Relaxed crystal structures

Tb3Tm (I4/mmm), relaxed in r2SCAN:
{"group": "I4/mmm", "cell": {"a": 5.022, "c": 10.006}, "sites": [["Tb", "2a", 0, 0, 0], ["Tb", "4d", 0, 0.5, 0.25], ["Tm", "2b", 0, 0, 0.5]]}
